Relaxed structures from a DFT study of one Rh atom on free-standing monolayer 1H-MoS2 with two neighbouring S vacancies in the upper face

They can include metastable forms and reference structures, such as a clean host or a free molecule. Learned potentials proposed many of the starting structures, and made any amorphous part.

A slab (Mo27RhS52, net moment 3 μB), relaxed in r2SCAN+rVV10:
80
Lattice="14.2758 8.2421 0 -14.2758 8.2421 0 0 0 17" pbc="T T F"
S 0.827 15.064 6.733
S -0.831 1.37 6.806
S 0.792 4.159 6.92
S -10.287 6.884 6.924
S 11.883 6.859 6.885
S -11.866 9.601 6.896
S 2.381 12.33 6.915
S -0.8 12.353 6.945
S -5.555 4.129 7.02
S -2.402 4.127 6.968
S 3.971 4.098 7.043
S -7.138 6.89 7.036
S -3.98 6.885 7.042
S -0.81 6.898 7.005
S 2.384 6.867 7.023
S 8.725 6.866 7.034
S -2.397 9.633 7.039
S 0.782 9.614 7.008
S 3.973 9.598 7.017
S 7.144 9.604 7.028
S 10.301 9.634 6.97
S -3.961 12.375 7.046
S 5.575 12.351 6.992
S 7.137 4.121 7.073
S 5.556 6.851 7.056
S -8.736 9.639 7.055
S -5.562 9.636 7.073
Mo -0.682 16.011 8.269
Mo 0.74 2.235 8.359
Mo -11.989 7.721 8.382
Mo 0.811 13.341 8.394
Mo -2.338 2.259 8.477
Mo -0.803 5.026 8.515
Mo 10.363 7.82 8.53
Mo 2.372 10.544 8.541
Mo -2.319 13.34 8.53
Mo 3.94 13.289 8.487
Mo 3.901 2.253 8.579
Mo -7.147 5.043 8.572
Mo -3.961 5.029 8.571
Mo 2.361 5.013 8.555
Mo 5.54 5.024 8.619
Mo 8.742 5.054 8.609
Mo -8.761 7.79 8.568
Mo -5.561 7.791 8.61
Mo -2.382 7.796 8.589
Mo 0.787 7.785 8.568
Mo 3.96 7.781 8.591
Mo 7.15 7.786 8.598
Mo -7.156 10.536 8.63
Mo 5.551 10.534 8.569
Mo 8.738 10.536 8.569
Mo -3.957 10.556 8.614
Mo -0.784 10.559 8.562
S 2.042 1.179 10.037
S 0.731 4.002 10.019
S -10.461 6.865 10.03
S 12.14 7.07 10.023
S 2.329 12.457 10.03
S -2.331 4.049 10.075
S -5.551 4.122 10.128
S 3.907 4.081 10.143
S -0.791 6.839 10.111
S 2.358 6.843 10.126
S -7.18 6.868 10.14
S -3.958 6.855 10.146
S 8.79 6.907 10.13
S -2.353 9.642 10.147
S 0.798 9.635 10.115
S 3.949 9.64 10.124
S 7.149 9.631 10.135
S 10.407 9.628 10.084
S -3.892 12.43 10.134
S 5.505 12.388 10.095
S -0.707 12.489 10.051
S 7.144 4.134 10.176
S 5.549 6.874 10.159
S -8.795 9.596 10.152
S -5.55 9.625 10.174
Rh -0.553 0.99 10.267

A slab (Mo27RhS52, net moment 3 μB), relaxed in r2SCAN+rVV10:
80
Lattice="14.2758 8.2421 0 -14.2758 8.2421 0 0 0 17" pbc="T T F"
S -0.817 1.445 6.734
S 0.771 15.1 6.805
S 2.381 1.427 6.895
S -2.406 4.159 6.914
S 0.818 4.153 6.924
S -10.277 6.868 6.917
S 11.882 6.881 6.884
S 10.298 9.635 6.943
S -5.558 4.133 7.006
S -7.136 6.894 7.021
S -3.977 6.904 7.016
S -0.792 6.914 6.991
S 2.398 6.877 7.034
S 8.737 6.886 7.045
S -2.386 9.647 7.027
S 0.798 9.629 7.018
S 3.973 9.615 7.04
S 7.144 9.612 7.037
S -8.741 9.653 7.041
S -3.967 12.386 7.033
S -0.782 12.366 6.968
S 2.374 12.36 6.965
S 5.569 12.354 7.003
S 3.98 4.119 7.054
S 7.137 4.141 7.072
S 5.564 6.869 7.071
S -5.565 9.648 7.055
Mo 13.525 7.907 8.27
Mo -2.317 2.294 8.394
Mo 0.692 2.262 8.382
Mo -11.969 7.785 8.356
Mo -3.959 5.044 8.54
Mo -0.796 5.03 8.486
Mo 10.393 7.826 8.529
Mo -2.322 13.327 8.53
Mo 0.788 13.35 8.475
Mo 3.951 13.295 8.512
Mo 3.902 2.271 8.577
Mo 2.366 5.021 8.568
Mo 5.547 5.039 8.629
Mo -7.14 5.051 8.565
Mo 8.748 5.064 8.608
Mo -8.753 7.801 8.553
Mo -5.557 7.802 8.59
Mo -2.378 7.803 8.569
Mo 0.794 7.793 8.571
Mo 3.967 7.792 8.609
Mo 7.163 7.799 8.613
Mo -7.155 10.548 8.618
Mo 5.561 10.543 8.586
Mo 8.753 10.545 8.56
Mo -3.958 10.562 8.597
Mo -0.782 10.562 8.567
Mo 2.374 10.559 8.569
S 2.039 1.196 10.037
S 0.715 4.013 10.03
S -2.323 4.051 10.03
S -10.444 6.894 10.016
S -2.085 15.241 10.022
S -5.533 4.135 10.113
S -0.794 6.836 10.094
S -7.17 6.882 10.124
S -3.953 6.862 10.123
S 2.358 6.852 10.139
S 8.818 6.919 10.133
S -8.788 9.604 10.141
S -2.36 9.638 10.134
S 0.795 9.636 10.127
S 3.958 9.649 10.144
S 7.174 9.646 10.145
S 10.461 9.648 10.05
S -3.899 12.421 10.129
S 5.528 12.399 10.109
S -0.734 12.462 10.083
S 2.341 12.461 10.073
S 3.913 4.089 10.151
S 7.152 4.14 10.175
S 5.561 6.885 10.173
S -5.548 9.63 10.157
Rh 0.587 15.528 10.266

A slab (Mo27RhS52, net moment 3 μB), relaxed in r2SCAN+rVV10:
80
Lattice="14.2758 8.2421 0 -14.2758 8.2421 0 0 0 17" pbc="T T F"
Rh -11.84 7.817 6.247
S -0.832 1.374 7.408
S 2.366 1.502 7.408
S -10.213 6.799 7.407
S 0.725 15.042 7.365
S -2.412 4.124 7.541
S 0.795 4.159 7.517
S 11.921 6.884 7.5
S 2.362 12.306 7.522
S -5.559 4.119 7.608
S 3.978 4.127 7.625
S 7.145 4.13 7.646
S -7.132 6.88 7.608
S -3.977 6.878 7.621
S -0.804 6.889 7.599
S 2.389 6.866 7.622
S 5.564 6.86 7.649
S 8.739 6.872 7.624
S -8.734 9.641 7.604
S -5.554 9.629 7.639
S -2.387 9.62 7.625
S 0.787 9.597 7.611
S 3.974 9.589 7.622
S 7.148 9.601 7.626
S 10.308 9.633 7.556
S -0.78 12.331 7.554
S 5.564 12.327 7.586
S -3.953 12.372 7.62
Mo -12.032 7.774 8.938
Mo -0.712 16.064 8.928
Mo -2.32 2.27 9.037
Mo 0.714 2.257 8.959
Mo 0.815 13.309 9.03
Mo 3.921 2.268 9.142
Mo -0.804 5.012 9.101
Mo -8.769 7.801 9.121
Mo 10.383 7.814 9.12
Mo -2.312 13.32 9.116
Mo 3.915 13.264 9.075
Mo -7.154 5.039 9.152
Mo -3.966 5.026 9.154
Mo 2.363 5.013 9.151
Mo 5.551 5.029 9.201
Mo -5.562 7.787 9.183
Mo -2.384 7.785 9.175
Mo 0.79 7.772 9.17
Mo 3.966 7.773 9.194
Mo 7.162 7.784 9.193
Mo -7.152 10.533 9.187
Mo -3.955 10.548 9.188
Mo -0.784 10.539 9.163
Mo 2.372 10.526 9.15
Mo 5.555 10.524 9.172
Mo 8.746 10.532 9.162
Mo -5.523 13.292 9.188
S 2.13 1.232 10.564
S 0.726 3.994 10.627
S -10.506 6.891 10.553
S 2.336 12.434 10.647
S -2.15 15.239 10.61
S -2.331 4.041 10.655
S -5.556 4.124 10.713
S 3.923 4.079 10.725
S -0.798 6.822 10.702
S 2.361 6.834 10.731
S -7.197 6.874 10.706
S -3.967 6.851 10.729
S 8.807 6.898 10.719
S -8.788 9.593 10.71
S -5.556 9.621 10.742
S -2.366 9.627 10.734
S 0.794 9.616 10.721
S 3.956 9.627 10.731
S 7.162 9.626 10.735
S 10.435 9.624 10.665
S -7.123 12.365 10.748
S -3.894 12.413 10.715
S 5.5 12.392 10.686
S -0.723 12.455 10.663
S 5.563 6.866 10.753

A slab (Mo27RhS52, net moment 3 μB), relaxed in r2SCAN+rVV10:
80
Lattice="14.2758 8.2421 0 -14.2758 8.2421 0 0 0 17" pbc="T T F"
Rh 13.442 7.76 6.23
S -0.844 1.451 7.415
S 11.786 6.81 7.364
S 0.844 15.026 7.408
S 0.812 4.139 7.54
S -10.283 6.875 7.541
S -11.875 9.626 7.504
S -5.566 4.132 7.633
S -2.424 4.137 7.563
S 3.975 4.112 7.647
S -7.137 6.881 7.643
S -3.981 6.884 7.646
S -0.8 6.882 7.619
S 2.39 6.864 7.642
S 8.716 6.876 7.627
S -8.728 9.629 7.647
S -2.385 9.616 7.641
S 0.795 9.6 7.632
S 3.971 9.597 7.646
S 7.134 9.612 7.642
S 10.291 9.653 7.558
S -0.769 12.332 7.557
S 2.372 12.318 7.563
S -3.963 12.355 7.626
S 5.56 12.351 7.62
S 7.138 4.122 7.663
S 5.555 6.858 7.665
S -5.56 9.625 7.664
Mo 13.604 7.853 8.905
Mo 0.737 2.233 8.991
Mo -11.971 7.759 8.992
Mo -2.356 2.284 9.06
Mo -0.801 5.003 9.12
Mo 10.374 7.832 9.105
Mo -2.307 13.314 9.104
Mo 0.804 13.307 9.059
Mo 3.933 13.29 9.122
Mo 3.917 2.262 9.173
Mo -7.15 5.043 9.189
Mo -3.969 5.035 9.18
Mo 2.366 5.01 9.173
Mo 5.548 5.026 9.219
Mo 8.75 5.053 9.191
Mo -8.754 7.787 9.174
Mo -5.561 7.79 9.213
Mo -2.38 7.783 9.195
Mo 0.791 7.772 9.188
Mo 3.964 7.775 9.213
Mo 7.153 7.787 9.205
Mo -7.149 10.535 9.219
Mo -3.955 10.545 9.204
Mo -0.783 10.541 9.175
Mo 2.375 10.531 9.18
Mo 5.55 10.532 9.196
Mo 8.735 10.538 9.176
S 12.147 7.014 10.541
S 2.143 1.237 10.625
S 0.732 3.986 10.644
S -10.457 6.883 10.647
S -2.336 4.05 10.677
S -5.552 4.121 10.741
S 3.924 4.081 10.748
S -0.793 6.816 10.72
S 2.361 6.834 10.75
S 8.812 6.904 10.717
S -8.78 9.602 10.749
S -2.361 9.629 10.749
S 0.791 9.617 10.74
S 10.419 9.619 10.674
S -3.89 12.424 10.716
S 2.339 12.438 10.678
S 5.507 12.39 10.722
S -0.737 12.458 10.672
S 7.159 4.134 10.765
S -7.176 6.872 10.751
S -3.961 6.858 10.755
S 5.562 6.866 10.77
S -5.548 9.628 10.77
S 3.957 9.626 10.755
S 7.157 9.626 10.751

A slab (Mo27RhS52, net moment 1 μB), relaxed in r2SCAN+rVV10:
80
Lattice="14.2758 8.2421 0 -14.2758 8.2421 0 0 0 17" pbc="T T F"
Rh -13.508 8.671 6.052
S -0.8 1.346 7.659
S 2.32 1.339 7.716
S 0.803 4.111 7.733
S -2.416 4.163 7.7
S -10.314 6.881 7.735
S 10.284 9.617 7.735
S -0.806 12.338 7.735
S 2.399 12.309 7.701
S 0.767 15.116 7.665
S -5.566 4.127 7.784
S 3.969 4.101 7.827
S 7.144 4.124 7.844
S 2.39 6.847 7.805
S 5.565 6.847 7.834
S -7.151 6.887 7.806
S -3.988 6.897 7.797
S -0.801 6.889 7.774
S 8.75 6.87 7.82
S 11.964 6.906 7.76
S -8.739 9.627 7.828
S -5.563 9.637 7.834
S -2.394 9.627 7.803
S 0.791 9.6 7.784
S 3.98 9.582 7.797
S 7.141 9.596 7.803
S 5.566 12.345 7.775
S -3.95 12.384 7.82
Mo 0.693 2.246 9.242
Mo -2.361 2.324 9.191
Mo -11.984 7.719 9.244
Mo 13.595 7.85 9.232
Mo 0.833 13.274 9.192
Mo -7.148 5.04 9.344
Mo -3.968 5.042 9.323
Mo -0.805 5.016 9.283
Mo -2.385 7.791 9.349
Mo 0.791 7.773 9.343
Mo 10.378 7.818 9.329
Mo -0.784 10.539 9.334
Mo 2.384 10.525 9.324
Mo 5.555 10.522 9.35
Mo 8.737 10.535 9.334
Mo -2.315 13.319 9.33
Mo 3.942 13.278 9.285
Mo 3.909 2.256 9.352
Mo 2.361 5.002 9.35
Mo 5.546 5.021 9.394
Mo 8.75 5.051 9.387
Mo -8.763 7.784 9.351
Mo -5.565 7.793 9.372
Mo 3.967 7.767 9.372
Mo 7.16 7.781 9.377
Mo -7.154 10.533 9.394
Mo -3.957 10.551 9.377
S 2.127 1.229 10.843
S 0.712 4.026 10.847
S -2.345 4.061 10.834
S -10.433 6.846 10.849
S 12.098 6.985 10.845
S 10.428 9.654 10.842
S -0.701 12.444 10.844
S 2.345 12.421 10.836
S -5.546 4.124 10.891
S 3.921 4.074 10.924
S 7.148 4.127 10.947
S -0.798 6.833 10.876
S 2.36 6.839 10.911
S -7.172 6.865 10.912
S -3.963 6.857 10.906
S 5.559 6.865 10.937
S 8.795 6.901 10.916
S -8.787 9.6 10.925
S -5.55 9.622 10.937
S -2.358 9.628 10.912
S 0.799 9.618 10.891
S 3.958 9.622 10.907
S 7.16 9.627 10.912
S -3.901 12.407 10.917
S 5.519 12.375 10.877

A slab (Mo27RhS52, net moment 3 μB), relaxed in r2SCAN+rVV10:
80
Lattice="14.2758 8.2421 0 -14.2758 8.2421 0 0 0 17" pbc="T T F"
S -0.813 1.623 6.753
S -2.441 4.261 6.94
S 11.752 6.807 6.943
S 10.248 9.666 6.946
S 2.494 12.288 6.919
S 2.372 1.379 7.019
S -5.569 4.171 7.048
S 0.819 4.174 6.987
S -10.301 6.882 7.037
S 8.653 6.854 7.043
S 4 9.566 7.048
S 7.128 9.614 7.048
S -0.856 12.313 7.02
S 3.96 4.107 7.104
S 7.12 4.113 7.126
S 5.534 6.839 7.091
S -7.143 6.908 7.099
S -3.991 6.94 7.095
S -0.812 6.93 7.059
S 2.373 6.868 7.079
S -8.743 9.629 7.125
S -5.569 9.645 7.138
S -2.383 9.643 7.125
S 0.772 9.613 7.077
S -3.984 12.357 7.103
S 5.583 12.368 7.052
S 0.606 15.181 7.325
Rh 13.015 8.248 8.238
Mo -2.339 2.421 8.4
Mo 0.705 2.321 8.45
Mo 10.268 7.808 8.521
Mo 0.872 13.092 8.456
Mo 3.908 2.281 8.649
Mo 2.354 5.032 8.625
Mo -7.136 5.057 8.626
Mo -3.976 5.076 8.603
Mo -0.813 5.054 8.552
Mo -11.891 7.799 8.575
Mo 0.786 7.788 8.631
Mo 3.962 7.77 8.639
Mo 7.122 7.79 8.625
Mo 2.42 10.496 8.579
Mo 5.56 10.526 8.607
Mo 8.726 10.565 8.572
Mo -2.381 13.272 8.638
Mo 3.966 13.273 8.573
Mo 5.53 5.031 8.671
Mo 8.72 5.059 8.656
Mo -8.748 7.782 8.652
Mo -5.567 7.808 8.677
Mo -2.386 7.808 8.659
Mo -7.163 10.54 8.693
Mo -3.97 10.555 8.687
Mo -0.778 10.564 8.659
Mo 0.07 15.001 9.72
S 10.422 9.67 10.03
S 2.165 1.326 10.144
S 0.697 4.039 10.108
S -2.341 4.084 10.095
S 11.949 6.996 10.08
S 2.406 12.34 10.11
S -5.542 4.125 10.162
S 3.911 4.106 10.21
S 7.13 4.145 10.23
S -10.398 6.844 10.17
S -0.794 6.842 10.17
S -7.165 6.866 10.214
S -3.967 6.868 10.209
S 2.357 6.853 10.193
S 5.544 6.878 10.205
S 8.743 6.929 10.161
S -8.787 9.605 10.222
S -5.564 9.632 10.247
S -2.358 9.641 10.226
S 0.83 9.624 10.174
S 3.981 9.612 10.173
S 7.165 9.641 10.16
S -3.959 12.406 10.22
S 5.541 12.369 10.152
S -0.72 12.532 10.238

A slab (Mo27RhS52, net moment 3 μB), relaxed in r2SCAN+rVV10:
80
Lattice="14.2758 8.2421 0 -14.2758 8.2421 0 0 0 17" pbc="T T F"
S -0.691 1.988 6.614
S -2.669 14.812 6.942
S 2.457 1.448 6.963
S -2.418 4.346 6.982
S 10.252 9.599 6.974
S -5.569 4.153 7.129
S 0.892 4.247 7.066
S 8.646 6.827 7.148
S -10.269 6.875 7.084
S -8.677 9.657 7.14
S 2.402 12.348 7.141
S 0.796 15.173 7.141
S 4.028 4.151 7.152
S -7.116 6.888 7.181
S -3.973 6.944 7.187
S 2.416 6.897 7.21
S 5.552 6.874 7.221
S -0.767 6.952 7.167
S -5.549 9.628 7.236
S -2.374 9.621 7.233
S 0.821 9.619 7.219
S 3.979 9.614 7.212
S 7.117 9.616 7.166
S -3.985 12.289 7.223
S -0.796 12.292 7.152
S -7.128 12.364 7.226
S 5.547 12.37 7.18
Rh 12.966 8.244 7.351
Mo -2.328 2.436 8.331
Mo 0.775 2.208 8.419
Mo -11.836 7.967 8.535
Mo -0.777 5.064 8.629
Mo 10.317 7.727 8.583
Mo -10.302 10.507 8.631
Mo 8.762 10.54 8.641
Mo 0.747 13.268 8.631
Mo -7.134 5.048 8.72
Mo 2.419 5.021 8.708
Mo -3.961 5.069 8.672
Mo -8.741 7.805 8.697
Mo 7.153 7.796 8.748
Mo 5.564 10.547 8.748
Mo -2.355 13.211 8.737
Mo 3.942 13.326 8.702
Mo 5.567 5.039 8.774
Mo 8.733 5.041 8.768
Mo -5.556 7.795 8.771
Mo -2.364 7.791 8.765
Mo 0.818 7.786 8.764
Mo 3.982 7.796 8.784
Mo -7.144 10.538 8.781
Mo -3.965 10.513 8.806
Mo -0.768 10.525 8.775
Mo 2.402 10.548 8.755
Mo -0.293 15.633 9.232
S 10.526 9.632 10.037
S 0.77 3.933 10.098
S -2.317 4.034 10.112
S -5.513 4.101 10.233
S -10.417 6.977 10.201
S 3.938 4.03 10.259
S 7.148 4.133 10.338
S -3.955 6.838 10.298
S -0.769 6.813 10.282
S 2.391 6.824 10.314
S -7.175 6.871 10.287
S 5.578 6.882 10.33
S 8.796 6.92 10.265
S -8.814 9.594 10.272
S -2.35 9.603 10.348
S 0.831 9.617 10.326
S 3.99 9.649 10.328
S 7.215 9.655 10.269
S -3.942 12.368 10.333
S -0.743 12.403 10.316
S 5.535 12.407 10.274
S 2.333 12.466 10.253
S -2.322 15.123 10.301
S 0.991 0.659 10.386
S -5.571 9.605 10.351

A slab (Mo27RhS52, net moment 3 μB), relaxed in r2SCAN+rVV10:
80
Lattice="14.2758 8.2421 0 -14.2758 8.2421 0 0 0 17" pbc="T T F"
Rh 0.794 0.463 6.357
S -1.031 1.433 7.168
S -11.703 9.692 7.231
S 0.797 4.151 7.324
S -10.256 6.853 7.33
S 11.879 6.872 7.317
S 0.748 14.947 7.279
S -2.465 4.143 7.401
S 10.247 9.647 7.434
S -0.812 12.298 7.414
S 2.369 12.282 7.392
S -5.583 4.124 7.494
S 4.007 4.132 7.492
S 7.149 4.128 7.539
S -7.133 6.879 7.494
S -3.997 6.885 7.504
S -0.817 6.887 7.456
S 2.387 6.863 7.48
S 5.563 6.859 7.531
S 8.718 6.869 7.502
S -8.691 9.645 7.503
S -5.555 9.632 7.534
S -2.402 9.611 7.503
S 0.78 9.591 7.482
S 3.969 9.582 7.498
S 7.126 9.604 7.511
S 5.563 12.336 7.465
S -3.97 12.367 7.501
Mo 0.717 2.219 8.706
Mo -11.946 7.759 8.726
Mo 13.497 7.848 8.701
Mo -2.389 2.297 8.912
Mo -0.818 4.995 8.936
Mo 0.791 13.244 8.893
Mo 3.924 13.285 8.941
Mo 3.949 2.287 9.023
Mo -7.162 5.043 9.043
Mo -3.988 5.036 9.036
Mo 2.36 4.999 8.993
Mo -8.76 7.784 9.007
Mo -2.39 7.775 9.05
Mo 0.782 7.759 9.028
Mo 10.367 7.813 8.983
Mo -0.798 10.524 9.037
Mo 2.37 10.515 9.027
Mo -2.323 13.327 8.976
Mo 5.551 5.033 9.087
Mo 8.748 5.055 9.075
Mo -5.568 7.791 9.076
Mo 3.958 7.766 9.067
Mo 7.151 7.788 9.079
Mo -7.139 10.538 9.091
Mo -3.955 10.547 9.076
Mo 5.537 10.526 9.054
Mo 8.713 10.539 9.052
S 2.11 1.229 10.347
S 0.714 3.923 10.413
S -10.504 6.895 10.442
S 12.152 7.028 10.449
S -2.34 4.059 10.519
S 10.404 9.621 10.543
S -0.743 12.441 10.531
S 2.34 12.426 10.514
S -5.57 4.129 10.605
S 3.906 4.091 10.599
S 7.153 4.134 10.643
S -0.796 6.79 10.556
S 2.345 6.807 10.586
S -7.199 6.875 10.601
S -3.97 6.854 10.615
S 5.551 6.869 10.638
S 8.807 6.908 10.6
S -8.783 9.592 10.602
S -5.546 9.624 10.642
S -2.366 9.612 10.615
S 0.787 9.597 10.588
S 3.943 9.615 10.61
S 7.136 9.629 10.623
S -3.887 12.425 10.594
S 5.481 12.397 10.564

A slab (Mo27RhS52, net moment 1 μB), relaxed in r2SCAN+rVV10:
80
Lattice="14.2758 8.2421 0 -14.2758 8.2421 0 0 0 17" pbc="T T F"
S 0.825 15.057 6.733
S -0.832 1.363 6.806
S 0.791 4.152 6.919
S -10.289 6.877 6.924
S -11.867 9.593 6.896
S -0.802 12.345 6.944
S 2.38 12.323 6.914
S -2.395 15.094 6.885
S -5.556 4.122 7.019
S -2.403 4.12 6.968
S 3.97 4.09 7.043
S -7.14 6.883 7.035
S -3.981 6.878 7.042
S -0.812 6.89 7.005
S 2.383 6.86 7.022
S 8.723 6.858 7.034
S -2.398 9.626 7.039
S 0.781 9.606 7.007
S 3.971 9.59 7.016
S 7.143 9.597 7.028
S 10.3 9.626 6.97
S 5.573 12.344 6.991
S -3.962 12.368 7.046
S 5.554 6.843 7.056
S -8.738 9.632 7.055
S -5.563 9.628 7.073
S -7.14 12.355 7.073
Mo -0.684 16.004 8.269
Mo 0.739 2.228 8.358
Mo -11.99 7.713 8.382
Mo 0.81 13.333 8.393
Mo -2.34 2.251 8.476
Mo -0.805 5.018 8.514
Mo 10.361 7.813 8.53
Mo 2.37 10.536 8.541
Mo -2.32 13.333 8.53
Mo 3.939 13.282 8.486
Mo -7.148 5.036 8.572
Mo -3.963 5.021 8.57
Mo 2.36 5.005 8.554
Mo 5.538 5.016 8.619
Mo 8.741 5.046 8.609
Mo -8.763 7.783 8.568
Mo -5.563 7.784 8.61
Mo -2.383 7.788 8.588
Mo 0.785 7.778 8.567
Mo 3.959 7.773 8.591
Mo 7.149 7.778 8.598
Mo -10.377 10.488 8.578
Mo -7.157 10.529 8.63
Mo -3.958 10.549 8.614
Mo 5.55 10.526 8.569
Mo 8.737 10.529 8.568
Mo -0.786 10.552 8.562
S 0.73 3.994 10.018
S -10.462 6.857 10.03
S 12.139 7.064 10.023
S -12.239 9.412 10.038
S 2.328 12.449 10.03
S -2.332 4.041 10.075
S -5.553 4.115 10.128
S 3.905 4.074 10.142
S -3.96 6.847 10.146
S -0.793 6.832 10.111
S 2.356 6.836 10.126
S -7.182 6.86 10.14
S 8.788 6.899 10.13
S -2.354 9.634 10.147
S 0.796 9.628 10.114
S 3.947 9.632 10.123
S 7.148 9.624 10.135
S 10.405 9.62 10.084
S -3.893 12.423 10.134
S 5.504 12.381 10.094
S -0.708 12.481 10.051
S 7.142 4.126 10.176
S 5.547 6.867 10.158
S -8.797 9.589 10.152
S -5.551 9.617 10.174
Rh -0.555 0.984 10.267

A slab (Mo27RhS52, net moment 1 μB), relaxed in r2SCAN+rVV10:
80
Lattice="14.2758 8.2421 0 -14.2758 8.2421 0 0 0 17" pbc="T T F"
S -0.812 1.621 6.754
S -2.44 4.259 6.941
S 11.754 6.806 6.942
S 10.249 9.664 6.947
S 2.496 12.286 6.919
S 2.373 1.376 7.019
S -5.568 4.168 7.05
S 0.821 4.172 6.987
S -10.3 6.879 7.038
S 8.654 6.852 7.043
S 4.001 9.565 7.049
S 7.129 9.612 7.05
S -0.855 12.31 7.019
S 3.961 4.105 7.103
S 7.122 4.111 7.126
S 5.535 6.837 7.092
S -7.142 6.905 7.099
S -3.989 6.937 7.095
S -0.811 6.928 7.059
S 2.374 6.867 7.079
S -8.742 9.626 7.124
S -5.568 9.642 7.137
S -2.382 9.64 7.125
S 0.774 9.611 7.077
S -3.983 12.355 7.102
S 5.584 12.366 7.053
S 0.606 15.177 7.328
Rh 13.015 8.246 8.239
Mo -2.337 2.418 8.401
Mo 0.707 2.32 8.45
Mo 10.269 7.804 8.521
Mo 0.872 13.089 8.456
Mo 3.909 2.279 8.649
Mo 2.355 5.03 8.624
Mo -7.135 5.055 8.627
Mo -3.975 5.074 8.604
Mo -0.811 5.051 8.552
Mo -11.89 7.796 8.575
Mo 0.787 7.786 8.631
Mo 3.963 7.768 8.64
Mo 7.123 7.788 8.626
Mo 2.421 10.494 8.58
Mo 5.562 10.524 8.609
Mo 8.728 10.562 8.574
Mo -2.38 13.27 8.637
Mo 3.967 13.271 8.574
Mo 5.532 5.029 8.67
Mo 8.721 5.057 8.655
Mo -8.746 7.78 8.652
Mo -5.566 7.806 8.677
Mo -2.385 7.806 8.659
Mo -7.162 10.538 8.692
Mo -3.968 10.553 8.686
Mo -0.777 10.562 8.659
Mo 0.071 15 9.72
S 10.424 9.667 10.032
S 2.166 1.323 10.144
S 0.699 4.037 10.109
S -2.339 4.081 10.096
S 11.95 6.992 10.08
S 2.407 12.339 10.11
S -5.54 4.123 10.164
S 3.912 4.104 10.21
S 7.131 4.142 10.229
S -10.396 6.843 10.171
S -0.792 6.84 10.171
S -7.163 6.864 10.214
S -3.965 6.866 10.209
S 2.358 6.85 10.193
S 5.545 6.875 10.206
S 8.744 6.926 10.162
S -8.786 9.603 10.221
S -5.563 9.63 10.246
S -2.357 9.639 10.226
S 0.83 9.622 10.174
S 3.982 9.61 10.175
S 7.166 9.638 10.162
S -3.958 12.404 10.219
S 5.542 12.367 10.154
S -0.72 12.53 10.237
